Relaxed point defects in Al3AsP2 (Cmc21)

Each is one defect in a periodic cell, named by the atoms that it adds and removes. Nearby atoms may have rearranged, and its site needn't be the most stable one. Unless it was free, the lattice is the bulk crystal's, which may come from another functional.

Si in place of one P atom (Al72As24P47Si, charge -1), relaxed in r2SCAN+rVV10:
144
Lattice="11.7123 6.7634 6.4173 -11.7123 6.7634 6.4173 0 -13.5268 6.4173" pbc="T T T"
As -0.002 -4.523 2.39
P -1.973 -1.126 2.406
P 1.969 -1.116 2.408
As -0.018 2.223 2.406
P 3.913 2.242 2.408
P -3.89 2.263 2.402
Al 0 -2.197 3.157
Al -2.001 1.091 3.228
Al 2.002 1.113 3.227
As -0.004 -9.004 5.577
P -1.961 -5.65 5.615
P 1.969 -5.638 5.578
P -3.885 -2.269 5.615
P 3.888 -2.265 5.611
As -0.002 -2.24 5.608
As -5.858 1.142 5.606
P -1.97 1.113 5.611
P 1.967 1.122 5.614
As 5.858 1.138 5.608
P -7.826 4.503 5.615
P -3.894 4.496 5.614
As -0.022 4.513 5.627
P 3.909 4.485 5.637
P 7.828 4.496 5.612
Al -0.003 -11.317 6.372
Al -1.99 -7.873 6.448
Al 2.008 -7.862 6.43
Al 0.014 -4.572 6.373
Al -3.847 -4.487 6.447
Al 3.843 -4.486 6.449
Al -5.853 -1.186 6.36
Al 5.854 -1.186 6.368
Al -1.999 -1.1 6.444
Al 2 -1.096 6.438
Al -0.004 2.198 6.372
Al -7.857 2.283 6.438
Al -3.855 2.279 6.44
Al 7.857 2.28 6.44
Al -5.855 5.58 6.369
Al 5.859 5.574 6.374
Al -9.712 5.67 6.447
Al -2.002 5.659 6.449
Al 2.001 5.662 6.407
Al 9.709 5.665 6.445
Al 3.86 2.28 6.451
As -5.868 -7.906 8.82
P -1.998 -7.886 8.826
Si 1.972 -7.879 8.819
As 5.881 -7.917 8.824
P -7.823 -4.502 8.812
P -3.886 -4.499 8.826
As 0 -4.496 8.823
P 3.897 -4.467 8.826
P 7.822 -4.5 8.826
P -9.743 -1.117 8.811
As -5.85 -1.138 8.807
P -1.972 -1.103 8.823
P 1.969 -1.112 8.819
As 5.865 -1.13 8.82
P 9.743 -1.113 8.813
As 0.001 2.236 8.825
P -7.818 2.268 8.812
P -3.886 2.265 8.819
P 3.894 2.263 8.831
P 7.827 2.265 8.819
As -5.845 5.608 8.82
P -1.969 5.646 8.83
P 1.969 5.647 8.801
As 5.863 5.621 8.826
P -3.884 9.027 8.819
As 0.001 9.008 8.826
P 3.89 9.033 8.83
Al -3.868 -9.042 9.649
Al -0.009 -8.958 9.577
Al -1.987 -5.666 9.644
Al -5.855 -5.578 9.575
Al 5.843 -5.587 9.568
Al -7.848 -2.284 9.635
Al 3.865 -2.27 9.646
Al -0.008 -2.188 9.569
Al -9.711 1.109 9.636
Al -5.856 1.185 9.578
Al 5.864 1.188 9.578
Al 3.852 4.487 9.642
Al 0.006 4.569 9.566
Al -5.85 7.935 9.57
Al -2.001 7.866 9.65
Al 2.001 7.859 9.643
Al 5.858 7.95 9.573
Al 3.858 -9.054 9.662
Al 2.008 -5.655 9.663
Al -3.854 -2.28 9.651
Al 7.858 -2.282 9.651
Al -2.004 1.105 9.654
Al 2.003 1.099 9.651
Al 9.715 1.101 9.654
Al -7.856 4.483 9.651
Al -3.853 4.476 9.656
Al 7.859 4.476 9.655
P -9.745 -5.641 12.033
As -5.858 -5.621 12.026
P -1.963 -5.649 12.03
As 5.849 -5.624 12.027
P 9.744 -5.646 12.028
P -7.815 -2.27 11.994
P -3.889 -2.266 12.029
P 3.89 -2.26 12.028
P 7.824 -2.265 12.03
As -0.003 -2.234 12.024
As -5.863 1.138 12.029
P -1.972 1.115 12.032
P 1.968 1.115 12.028
As 5.861 1.142 12.029
P -3.891 4.494 12.033
As -0.002 4.523 12.02
P 3.888 4.498 12.023
P -1.968 7.88 12.027
P 1.966 7.88 12.025
As 0 11.293 12.029
P 1.967 -5.623 12.054
Al 0.002 -4.562 12.79
Al -5.865 -1.195 12.791
Al 5.857 -1.187 12.786
Al -0.001 2.194 12.778
Al -0.002 8.964 12.778
Al -7.855 -4.469 12.866
Al -3.851 -4.486 12.855
Al 3.853 -4.478 12.867
Al 7.851 -4.486 12.855
Al -2.001 -1.104 12.864
Al 2.001 -1.103 12.858
Al -3.862 2.276 12.864
Al 3.858 2.279 12.854
Al -2.002 5.662 12.855
Al 2 5.662 12.854
P -1.953 -1.117 15.242
P 1.97 -1.115 15.237
As 0.003 2.235 15.225
Al 0.007 -2.192 15.996
Al -0.005 4.563 15.979
Al -3.845 -2.277 16.063
Al 3.851 -2.277 16.072
Al -2 1.102 16.067
Al 2.001 1.103 16.071

Si in place of one P atom (Al72As24P47Si, charge +1), loosely relaxed in r2SCAN+rVV10:
144
Lattice="11.7123 6.7634 6.4173 -11.7123 6.7634 6.4173 0 -13.5268 6.4173" pbc="T T T"
As -0.002 -4.508 2.39
P -1.972 -1.123 2.407
P 1.972 -1.095 2.406
As -0.023 2.224 2.397
P -3.891 2.263 2.403
P 3.866 2.323 2.399
Al 0.006 -2.182 3.159
Al -2.01 1.092 3.236
Al 1.993 1.131 3.238
As -0.033 -9.017 5.561
P -1.981 -5.657 5.609
P 1.959 -5.634 5.565
P -3.901 -2.277 5.613
P 3.876 -2.27 5.606
As -0.013 -2.246 5.611
As -5.868 1.138 5.612
P -1.986 1.107 5.613
P 1.949 1.115 5.616
As 5.846 1.14 5.603
P -7.844 4.497 5.611
P -3.913 4.492 5.615
As -0.032 4.507 5.637
P 3.899 4.494 5.648
P 7.818 4.494 5.615
Al -0.018 -11.328 6.364
Al -2.013 -7.879 6.44
Al 1.971 -7.872 6.369
Al -0.01 -4.587 6.35
Al -3.868 -4.494 6.441
Al 3.836 -4.491 6.433
Al -5.868 -1.191 6.359
Al 5.839 -1.191 6.363
Al -2.018 -1.112 6.44
Al 1.989 -1.107 6.438
Al -0.023 2.185 6.378
Al -7.869 2.279 6.434
Al -3.872 2.274 6.445
Al 7.845 2.275 6.445
Al -5.88 5.576 6.364
Al 1.976 5.647 6.437
Al 5.858 5.58 6.39
Al -9.726 5.666 6.445
Al 9.701 5.662 6.449
Al 3.84 2.266 6.451
Al -2.024 5.646 6.455
As -5.869 -7.905 8.819
P -2.007 -7.895 8.816
Si 1.912 -7.893 8.769
As 5.907 -7.891 8.807
As 0.038 -4.59 8.808
P -7.813 -4.5 8.813
P -3.876 -4.504 8.82
P 3.933 -4.466 8.812
P 7.847 -4.485 8.817
P -9.744 -1.112 8.807
As -5.843 -1.141 8.805
P -1.953 -1.143 8.817
P 1.974 -1.125 8.817
As 5.872 -1.126 8.811
P 9.745 -1.104 8.806
As 0 2.228 8.823
P -7.815 2.276 8.807
P -3.886 2.266 8.822
P 3.887 2.262 8.824
P 7.826 2.266 8.82
As -5.866 5.644 8.814
P -1.971 5.645 8.827
P 1.965 5.643 8.815
As 5.862 5.624 8.833
P -3.884 9.037 8.819
As -0.001 9.002 8.822
P 3.894 9.029 8.836
Al -0.038 -8.967 9.601
Al -5.848 -5.578 9.577
Al 5.893 -5.562 9.58
Al -7.845 -2.277 9.624
Al 7.868 -2.27 9.65
Al 0.024 -2.218 9.578
Al -9.707 1.117 9.619
Al 9.717 1.108 9.647
Al -5.855 1.185 9.571
Al 5.862 1.196 9.58
Al -7.858 4.492 9.648
Al 0.003 4.563 9.575
Al -5.861 7.984 9.576
Al 5.861 7.95 9.584
Al -3.88 -9.048 9.655
Al 3.931 -8.972 9.705
Al -1.991 -5.685 9.655
Al 2.105 -5.615 9.718
Al -3.851 -2.288 9.651
Al 3.88 -2.249 9.658
Al -1.995 1.09 9.653
Al 2.003 1.098 9.657
Al -3.858 4.49 9.655
Al 3.856 4.485 9.65
Al 7.86 4.477 9.656
Al -1.999 7.862 9.655
Al 2.004 7.86 9.65
P -1.984 -5.664 12.033
P 9.733 -5.653 12.024
P -9.757 -5.645 12.028
As -5.874 -5.621 12.028
As 5.849 -5.624 12.029
P -7.824 -2.27 11.988
P -3.9 -2.272 12.026
P 3.878 -2.27 12.03
P 7.808 -2.27 12.026
As -0.01 -2.249 12.021
As -5.871 1.137 12.021
P -1.983 1.104 12.025
P 1.957 1.106 12.028
As 5.843 1.135 12.027
P -3.904 4.492 12.026
As -0.013 4.516 12.022
P 3.877 4.491 12.025
P -1.98 7.877 12.027
P 1.956 7.876 12.024
As -0.011 11.287 12.028
P 1.963 -5.632 12.068
Al -0.029 -4.574 12.795
Al -5.874 -1.194 12.774
Al 5.844 -1.192 12.788
Al -0.015 2.185 12.775
Al -0.013 8.958 12.778
Al -7.879 -4.471 12.852
Al -3.87 -4.489 12.857
Al 3.857 -4.483 12.884
Al 7.849 -4.486 12.86
Al -2.016 -1.112 12.86
Al 1.988 -1.11 12.863
Al -3.871 2.273 12.857
Al 3.842 2.273 12.857
Al -2.015 5.658 12.852
Al 1.988 5.656 12.852
P -1.944 -1.115 15.236
P 1.972 -1.112 15.238
As 0.013 2.236 15.219
Al 0.016 -2.194 15.998
Al -0.006 4.566 15.962
Al -3.817 -2.278 16.077
Al 3.852 -2.276 16.071
Al -1.984 1.107 16.065
Al 2.009 1.108 16.068

Si in place of one P atom (Al72As24P47Si, atomic moments summing to 0.4 μB), relaxed in r2SCAN+rVV10:
144
Lattice="11.7123 6.7634 6.4173 -11.7123 6.7634 6.4173 0 -13.5268 6.4173" pbc="T T T"
As -0.01 -4.521 2.388
P -1.964 -1.107 2.402
P 1.965 -1.122 2.404
P 3.921 2.2 2.398
P -3.88 2.271 2.403
As 0.023 2.264 2.404
Al -0.003 -2.198 3.155
Al -1.993 1.111 3.235
Al 2.01 1.092 3.238
As 0.007 -8.994 5.597
P -1.97 -5.647 5.612
P 1.964 -5.618 5.563
P -3.885 -2.266 5.611
P 3.889 -2.264 5.613
As -0.004 -2.236 5.605
As -5.854 1.146 5.605
P -1.967 1.119 5.612
P 1.97 1.115 5.618
As 5.859 1.135 5.613
P -7.825 4.501 5.611
P -3.89 4.497 5.616
P 3.9 4.477 5.644
P 7.826 4.497 5.614
As -0.019 4.517 5.67
Al 0.008 -11.315 6.364
Al -1.989 -7.864 6.443
Al 2.05 -7.839 6.369
Al 0.001 -4.565 6.356
Al -3.856 -4.483 6.441
Al 3.844 -4.484 6.438
Al -5.852 -1.183 6.357
Al 5.857 -1.19 6.37
Al -2.001 -1.099 6.442
Al 1.999 -1.105 6.441
Al 0.002 2.18 6.385
Al -7.854 2.283 6.436
Al -3.854 2.281 6.446
Al 7.857 2.279 6.444
Al -5.857 5.577 6.368
Al 5.862 5.575 6.375
Al -9.712 5.664 6.442
Al 2.01 5.662 6.44
Al 9.712 5.668 6.441
Al 3.861 2.267 6.463
Al -2.018 5.673 6.465
As -5.859 -7.906 8.814
P -1.975 -7.865 8.827
Si 2.016 -7.887 8.778
As 5.841 -7.926 8.819
P -7.828 -4.506 8.809
P -3.904 -4.491 8.82
As -0.048 -4.474 8.808
P 3.855 -4.514 8.822
P 7.801 -4.511 8.828
As 5.852 -1.152 8.821
P -9.743 -1.115 8.811
As -5.85 -1.135 8.804
P -1.98 -1.097 8.82
P 1.961 -1.115 8.821
P 9.738 -1.117 8.819
As 0.002 2.236 8.831
P -7.818 2.27 8.809
P -3.888 2.263 8.823
P 3.891 2.26 8.837
P 7.823 2.266 8.822
As -5.844 5.597 8.818
P -1.97 5.648 8.838
P 1.973 5.648 8.819
As 5.862 5.624 8.824
P -3.886 9.022 8.821
As -0.001 9.005 8.831
P 3.891 9.03 8.824
Al -5.864 -5.579 9.572
Al 5.824 -5.597 9.577
Al -7.845 -2.287 9.618
Al 3.844 -2.288 9.648
Al -0.019 -2.167 9.578
Al -9.714 1.115 9.619
Al 9.709 1.1 9.649
Al -5.859 1.186 9.575
Al 5.859 1.178 9.578
Al 0.004 4.569 9.574
Al -5.835 7.912 9.578
Al 5.862 7.953 9.574
Al 3.867 -9.141 9.684
Al -3.863 -9.04 9.655
Al -0.05 -8.953 9.665
Al -2.019 -5.645 9.655
Al 1.91 -5.616 9.677
Al -3.859 -2.275 9.651
Al 7.853 -2.29 9.651
Al -2.007 1.108 9.658
Al 2.002 1.097 9.659
Al -7.857 4.481 9.651
Al -3.852 4.472 9.659
Al 3.859 4.483 9.652
Al 7.861 4.484 9.652
Al -2.001 7.866 9.658
Al 2.003 7.864 9.652
P -9.745 -5.646 12.03
As -5.857 -5.626 12.022
P -1.972 -5.645 12.034
As 5.849 -5.625 12.03
P 9.748 -5.638 12.033
P -7.799 -2.282 11.979
P -3.886 -2.264 12.03
P 3.886 -2.265 12.027
P 7.83 -2.266 12.031
As -0.006 -2.237 12.029
As -5.864 1.139 12.029
P -1.973 1.117 12.036
P 1.964 1.113 12.034
As 5.857 1.138 12.027
P -3.889 4.492 12.036
As -0.002 4.523 12.025
P 3.89 4.497 12.029
P -1.97 7.879 12.032
P 1.966 7.882 12.03
As -0.003 11.292 12.026
P 1.952 -5.636 12.053
Al -0.012 -4.56 12.8
Al -5.86 -1.193 12.78
Al 5.859 -1.189 12.781
Al -0.003 2.196 12.783
Al -0.004 8.963 12.776
Al -7.853 -4.48 12.853
Al -3.862 -4.482 12.859
Al 3.853 -4.48 12.863
Al 7.853 -4.484 12.857
Al -2.003 -1.099 12.866
Al 1.998 -1.104 12.862
Al -3.864 2.275 12.866
Al 3.856 2.276 12.852
Al -2.003 5.661 12.858
Al 2 5.662 12.853
P -1.972 -1.115 15.244
P 1.966 -1.117 15.239
As -0.006 2.238 15.235
Al -0.003 -2.192 15.995
Al -0.002 4.57 15.98
Al -3.86 -2.287 16.068
Al 3.852 -2.279 16.069
Al -2.011 1.103 16.07
Al 1.996 1.101 16.067
